Relaxed crystal structures

PuCl4 (I41/amd), relaxed in r2SCAN+rVV10:
{"group": "I4_1/amd", "origin": 2, "cell": {"a": 8.26, "c": 7.49}, "sites": [["Pu", "4a", 0, 0.75, 0.125], ["Cl", "16h", 0, 0.0626, 0.1951]]}

ThCl4 (I41/amd), relaxed in r2SCAN+rVV10:
{"group": "I4_1/amd", "origin": 2, "cell": {"a": 8.508, "c": 7.465}, "sites": [["Th", "4a", 0, 0.75, 0.125], ["Cl", "16h", 0, 0.0629, 0.2022]]}

TeCl4 (I41/amd), relaxed in r2SCAN+rVV10:
{"group": "I4_1/amd", "origin": 2, "cell": {"a": 8.043, "c": 7.548}, "sites": [["Te", "4a", 0, 0.75, 0.125], ["Cl", "16h", 0, 0.0629, 0.1983]]}

SiCl4 (I41/amd), relaxed in r2SCAN+rVV10:
{"group": "I4_1/amd", "origin": 2, "cell": {"a": 8.678, "c": 7.743}, "sites": [["Si", "4a", 0, 0.75, 0.125], ["Cl", "16h", 0, 0.9407, 0.2751]]}

SiS4 (I41/amd), relaxed in r2SCAN+rVV10:
{"group": "I4_1/amd", "origin": 2, "cell": {"a": 9.504, "c": 5.655}, "sites": [["Si", "4a", 0, 0.75, 0.125], ["S", "16h", 0, 0.0817, 0.124]]}

PoCl4 (I41/amd), relaxed in r2SCAN+rVV10:
{"group": "I4_1/amd", "origin": 2, "cell": {"a": 8.203, "c": 7.557}, "sites": [["Po", "4a", 0, 0.75, 0.125], ["Cl", "16h", 0, 0.0644, 0.1998]]}

PoCl4 (I41/amd), relaxed in r2SCAN:
{"group": "I4_1/amd", "origin": 2, "cell": {"a": 8.24, "c": 7.679}, "sites": [["Po", "4a", 0, 0.75, 0.125], ["Cl", "16h", 0, 0.0642, 0.1968]]}

AtCl4 (I41/amd), relaxed in r2SCAN+rVV10:
{"group": "I4_1/amd", "origin": 2, "cell": {"a": 8.245, "c": 8.925}, "sites": [["At", "4a", 0, 0.75, 0.125], ["Cl", "16h", 0, 0.0506, 0.1867]]}

AlS4 (I41/amd), relaxed in r2SCAN:
{"group": "I4_1/amd", "origin": 2, "cell": {"a": 9.929, "c": 5.091}, "sites": [["Al", "4a", 0, 0.75, 0.125], ["S", "16h", 0, 0.0699, 0.149]]}
